Relaxed structures: Pnma PtSi(101) on Pm-3m HfIr3(110)

3 cells of PtSi(101) on 4 of HfIr3(110), with [10-1] along [001]; the film is strained by +2.6% and −3.8% in the plane and +0.1% along its normal. The learned potential PET-MAD placed the film on the substrate, for up to three pairs of terminations. DFT then relaxed up to 6 Å on each side of the interface, with the rest of the substrate held and the rest of the film rigid, and the same atoms of each slab alone.

The interface (20 Hf, 60 Ir, 36 Pt and 36 Si atoms), relaxed in r2SCAN+rVV10:
152
Lattice="7.852 0 0 0 11.1044 0 0 0 38.4" pbc="T T F"
Hf 0 2.776 6.87
Hf 3.926 2.776 6.87
Ir 0.001 5.548 6.887
Ir 3.927 5.548 6.887
Hf 0 8.328 6.87
Hf 3.926 8.328 6.87
Ir 0.001 11.1 6.887
Ir 3.927 11.1 6.887
Ir 1.963 1.383 8.108
Ir 5.889 1.383 8.108
Ir 1.964 4.165 8.105
Ir 5.89 4.165 8.105
Ir 1.963 6.935 8.108
Ir 5.889 6.935 8.108
Ir 1.964 9.717 8.105
Ir 5.89 9.717 8.105
Ir 0.002 2.775 9.515
Ir 3.928 2.775 9.515
Ir 0.002 8.327 9.515
Ir 3.928 8.327 9.515
Hf 3.923 0 9.57
Hf 7.849 0 9.57
Hf 3.923 5.552 9.57
Hf 7.849 5.552 9.57
Ir 1.963 1.394 10.93
Ir 5.889 1.394 10.93
Ir 1.963 4.156 10.932
Ir 5.889 4.156 10.932
Ir 1.963 6.946 10.93
Ir 5.889 6.946 10.93
Ir 1.963 9.708 10.932
Ir 5.889 9.708 10.932
Ir 0 0 12.325
Ir 3.926 0 12.325
Hf 0 2.776 12.325
Hf 3.926 2.776 12.325
Ir 0 5.552 12.325
Ir 3.926 5.552 12.325
Hf 0 8.328 12.325
Hf 3.926 8.328 12.325
Ir 1.963 1.388 13.713
Ir 5.889 1.388 13.713
Ir 1.963 4.164 13.713
Ir 5.889 4.164 13.713
Ir 1.963 6.94 13.713
Ir 5.889 6.94 13.713
Ir 1.963 9.716 13.713
Ir 5.889 9.716 13.713
Hf 7.85 0.002 15.105
Ir 0.001 2.776 15.075
Ir 3.925 2.776 15.11
Hf 3.925 5.561 15.098
Hf 7.85 5.55 15.105
Ir 3.922 8.328 15.102
Ir 7.85 8.328 15.123
Hf 3.925 11.096 15.098
Ir 5.877 1.386 16.432
Ir 5.877 4.166 16.432
Ir 1.966 1.381 16.459
Ir 1.966 4.171 16.459
Ir 5.889 6.94 16.494
Ir 1.963 6.955 16.486
Ir 1.963 9.702 16.486
Ir 5.889 9.716 16.494
Hf 0.079 2.776 17.802
Ir 3.921 0.025 17.929
Hf 3.796 2.776 17.938
Ir 3.921 5.526 17.93
Ir 0.001 5.57 17.9
Hf 3.968 8.329 17.875
Ir 0.002 11.087 17.899
Hf 7.849 8.328 17.95
Ir 5.889 1.478 19.086
Ir 5.889 4.073 19.087
Ir 2.022 6.884 19.191
Ir 2.021 9.772 19.191
Ir 1.873 1.298 19.285
Ir 1.872 4.254 19.286
Ir 5.887 6.798 19.253
Ir 5.89 9.859 19.251
Pt 3.961 8.338 20.844
Pt 7.802 2.774 20.864
Pt 3.947 0.968 20.989
Pt 3.949 4.607 20.988
Pt 0.075 6.462 21.042
Si 6.371 8.329 20.995
Pt 0.075 10.193 21.042
Si 1.626 8.328 21.071
Si 6.353 0.821 21.219
Si 6.354 4.73 21.219
Si 1.632 0.978 21.641
Si 1.633 4.581 21.639
Si 3.66 6.518 22.423
Si 3.661 10.155 22.424
Si 3.68 2.786 22.473
Si 6.854 2.772 23.139
Si 6.92 6.482 23.234
Si 6.921 10.171 23.233
Pt 5.325 0.903 23.437
Pt 1.371 2.786 23.354
Pt 5.326 4.635 23.437
Pt 1.457 6.39 23.429
Pt 5.35 8.323 23.359
Pt 1.456 10.286 23.43
Pt 3.683 2.774 24.933
Pt 7.62 0.955 24.991
Pt 7.62 4.626 24.992
Pt 3.711 6.495 24.953
Pt 7.641 8.342 24.964
Pt 3.71 10.155 24.953
Si 2.142 0.919 25.125
Si 2.142 4.635 25.124
Si 2.144 8.328 25.079
Si 5.307 0.917 25.845
Si 5.307 4.619 25.845
Si 5.307 8.32 25.845
Si 7.358 2.789 26.567
Si 7.358 6.49 26.567
Si 7.358 10.192 26.567
Si 2.689 2.782 27.296
Si 2.689 6.484 27.296
Si 2.689 10.185 27.296
Pt 5.059 2.771 27.408
Pt 5.059 6.472 27.408
Pt 5.059 10.174 27.408
Pt 1.135 0.936 27.457
Pt 1.135 4.638 27.457
Pt 1.135 8.339 27.457
Pt 3.478 0.926 28.969
Pt 7.355 2.785 28.97
Pt 3.478 4.627 28.969
Pt 7.355 6.486 28.97
Pt 3.478 8.329 28.969
Pt 7.355 10.188 28.97
Si 5.868 0.932 29.262
Si 5.868 4.634 29.262
Si 5.868 8.335 29.262
Si 1.222 0.927 29.951
Si 1.222 4.629 29.951
Si 1.222 8.33 29.951
Si 3.33 2.779 30.762
Si 3.33 6.48 30.762
Si 3.33 10.182 30.762
Pt 4.97 0.932 31.409
Pt 1.016 2.777 31.372
Pt 4.97 4.633 31.409
Pt 1.016 6.479 31.372
Pt 4.97 8.335 31.409
Pt 1.016 10.18 31.372
Si 6.479 2.784 31.551
Si 6.479 6.485 31.551
Si 6.479 10.187 31.551

The strained slab of Pnma PtSi(101) alone (36 Pt and 36 Si atoms), relaxed in r2SCAN+rVV10:
72
Lattice="7.852 0 0 0 11.1044 0 0 0 24" pbc="T T F"
Si 6.266 0.896 6.564
Si 6.266 4.597 6.563
Si 6.267 8.298 6.565
Pt 7.724 2.741 6.728
Pt 7.724 6.441 6.728
Pt 7.724 10.144 6.728
Pt 3.901 0.917 6.89
Pt 3.901 4.619 6.889
Pt 3.901 8.32 6.89
Si 1.571 0.921 7.47
Si 1.572 4.623 7.471
Si 1.571 8.325 7.47
Si 3.626 2.768 8.268
Si 3.626 6.469 8.268
Si 3.626 10.171 8.268
Si 6.873 2.765 8.903
Si 6.873 6.466 8.903
Si 6.873 10.168 8.903
Pt 5.414 0.913 9.241
Pt 1.364 2.785 9.244
Pt 5.414 4.614 9.241
Pt 1.364 6.487 9.244
Pt 5.414 8.316 9.241
Pt 1.364 10.188 9.245
Pt 7.657 0.935 10.823
Pt 3.735 2.764 10.752
Pt 7.657 4.637 10.823
Pt 3.735 6.466 10.752
Pt 7.657 8.338 10.823
Pt 3.735 10.167 10.752
Si 2.177 0.918 10.916
Si 2.177 4.619 10.916
Si 2.177 8.321 10.916
Si 5.338 0.912 11.644
Si 5.338 4.613 11.644
Si 5.338 8.315 11.644
Si 7.388 2.784 12.366
Si 7.388 6.485 12.366
Si 7.388 10.187 12.366
Si 2.72 2.777 13.095
Si 2.72 6.478 13.095
Si 2.72 10.18 13.095
Pt 5.089 2.766 13.208
Pt 5.089 6.467 13.208
Pt 5.089 10.169 13.208
Pt 1.165 0.931 13.257
Pt 1.165 4.633 13.257
Pt 1.165 8.334 13.257
Pt 3.509 0.921 14.769
Pt 7.386 2.779 14.77
Pt 3.509 4.622 14.769
Pt 7.386 6.481 14.77
Pt 3.509 8.324 14.769
Pt 7.386 10.182 14.77
Si 5.898 0.927 15.062
Si 5.898 4.628 15.062
Si 5.898 8.33 15.062
Si 1.253 0.922 15.75
Si 1.253 4.624 15.75
Si 1.253 8.325 15.75
Si 3.361 2.774 16.561
Si 3.361 6.475 16.561
Si 3.361 10.177 16.561
Pt 5.001 0.926 17.208
Pt 1.046 2.772 17.171
Pt 5.001 4.628 17.208
Pt 1.046 6.473 17.171
Pt 5.001 8.329 17.208
Pt 1.046 10.175 17.171
Si 6.51 2.779 17.35
Si 6.51 6.48 17.35
Si 6.51 10.182 17.35

The interface (20 Hf, 60 Ir, 36 Pt and 36 Si atoms), relaxed in r2SCAN+rVV10:
152
Lattice="7.852 0 0 0 11.1044 0 0 0 38.4" pbc="T T F"
Ir 1.963 1.401 6.814
Ir 5.889 1.401 6.814
Ir 1.966 4.157 6.812
Ir 5.892 4.157 6.812
Ir 1.963 6.953 6.814
Ir 5.889 6.953 6.814
Ir 1.966 9.709 6.812
Ir 5.892 9.709 6.812
Ir 0.003 2.779 8.012
Ir 3.929 2.779 8.012
Ir 0.003 8.332 8.012
Ir 3.929 8.332 8.012
Hf 0 0.004 8.071
Hf 3.926 0.004 8.071
Hf 0 5.556 8.071
Hf 3.926 5.556 8.071
Ir 1.964 1.38 9.458
Ir 5.89 1.38 9.458
Ir 1.962 4.173 9.459
Ir 5.888 4.173 9.459
Ir 1.964 6.932 9.458
Ir 5.89 6.932 9.458
Ir 1.962 9.725 9.459
Ir 5.888 9.725 9.459
Ir 0.002 0.001 10.85
Ir 3.928 0.001 10.85
Hf 3.924 2.778 10.841
Hf 7.85 2.778 10.841
Ir 0.002 5.553 10.85
Ir 3.928 5.553 10.85
Hf 3.924 8.33 10.841
Hf 7.85 8.33 10.841
Ir 1.963 1.388 12.232
Ir 5.889 1.388 12.232
Ir 1.963 4.164 12.232
Ir 5.889 4.164 12.232
Ir 1.963 6.94 12.232
Ir 5.889 6.94 12.232
Ir 1.963 9.716 12.232
Ir 5.889 9.716 12.232
Hf 0 0 13.62
Hf 3.926 0 13.62
Ir 0 2.776 13.62
Ir 3.926 2.776 13.62
Hf 0 5.552 13.62
Hf 3.926 5.552 13.62
Ir 0 8.328 13.62
Ir 3.926 8.328 13.62
Ir 1.966 1.395 15.013
Ir 5.884 1.403 15.011
Ir 1.966 4.16 15.024
Ir 5.89 4.173 15.033
Ir 1.966 6.945 15.024
Ir 5.89 6.932 15.032
Ir 1.966 9.71 15.013
Ir 5.885 9.703 15.011
Hf 0.001 2.787 16.347
Hf 0.002 8.318 16.346
Ir 3.922 0.001 16.386
Ir 7.851 0.001 16.352
Hf 3.935 2.786 16.353
Ir 0.012 5.553 16.431
Ir 3.932 5.553 16.448
Hf 3.935 8.32 16.352
Ir 1.988 1.436 17.789
Ir 5.863 1.403 17.805
Ir 5.9 4.133 17.845
Ir 1.98 4.159 17.82
Ir 1.98 6.946 17.819
Ir 5.9 6.973 17.844
Ir 1.988 9.67 17.788
Ir 5.863 9.703 17.804
Hf 0.031 0.001 18.93
Hf 3.884 0 19.067
Ir 7.842 2.736 19.111
Hf 3.997 5.553 19.148
Hf 7.844 5.554 19.102
Ir 7.844 8.37 19.109
Ir 3.917 2.765 19.184
Ir 3.917 8.34 19.183
Pt 1.933 1.62 20.843
Pt 1.932 9.491 20.842
Pt 5.894 3.781 20.855
Pt 5.894 7.342 20.859
Pt 5.829 0.011 21.034
Si 0.531 3.651 21.165
Pt 1.974 5.556 21.173
Si 0.531 7.461 21.165
Si 3.496 3.611 21.41
Si 3.496 7.503 21.412
Si 0.336 0.005 21.468
Si 3.574 0.007 21.858
Si 5.588 1.952 22.442
Si 5.571 5.56 22.432
Si 5.59 9.172 22.443
Si 0.942 1.839 23.222
Si 0.944 9.264 23.22
Pt 3.298 1.948 23.346
Si 0.975 5.554 23.334
Pt 3.299 9.18 23.348
Pt 7.242 3.676 23.398
Pt 7.242 7.422 23.399
Pt 3.405 5.559 23.524
Pt 7.194 11.097 23.553
Pt 1.752 0.017 25.009
Pt 5.591 1.864 24.954
Pt 1.69 3.725 25.011
Pt 5.678 5.55 24.974
Pt 1.69 7.407 25.01
Pt 5.591 9.235 24.956
Si 4.07 3.724 25.129
Si 4.069 7.382 25.13
Si 4.083 -0.001 25.154
Si 7.237 3.694 25.876
Si 7.237 7.395 25.876
Si 7.237 11.097 25.876
Si 1.436 1.864 26.598
Si 1.436 5.566 26.598
Si 1.436 9.267 26.598
Si 4.619 1.857 27.326
Si 4.619 5.559 27.326
Si 4.619 9.26 27.326
Pt 6.989 1.846 27.439
Pt 6.989 5.548 27.439
Pt 6.989 9.249 27.439
Pt 3.064 0.012 27.488
Pt 3.064 3.713 27.488
Pt 3.064 7.415 27.488
Pt 5.408 0.001 29
Pt 1.433 1.86 29.001
Pt 5.408 3.703 29
Pt 1.433 5.561 29.001
Pt 5.408 7.404 29
Pt 1.433 9.263 29.001
Si 7.798 0.007 29.293
Si 7.798 3.709 29.293
Si 7.798 7.411 29.293
Si 3.152 0.003 29.981
Si 3.152 3.704 29.981
Si 3.152 7.406 29.981
Si 5.26 1.854 30.792
Si 5.26 5.556 30.792
Si 5.26 9.257 30.792
Pt 6.9 0.007 31.44
Pt 2.946 1.852 31.402
Pt 6.9 3.708 31.44
Pt 2.946 5.554 31.402
Pt 6.9 7.41 31.44
Pt 2.946 9.255 31.402
Si 0.557 1.859 31.581
Si 0.557 5.561 31.581
Si 0.557 9.262 31.581
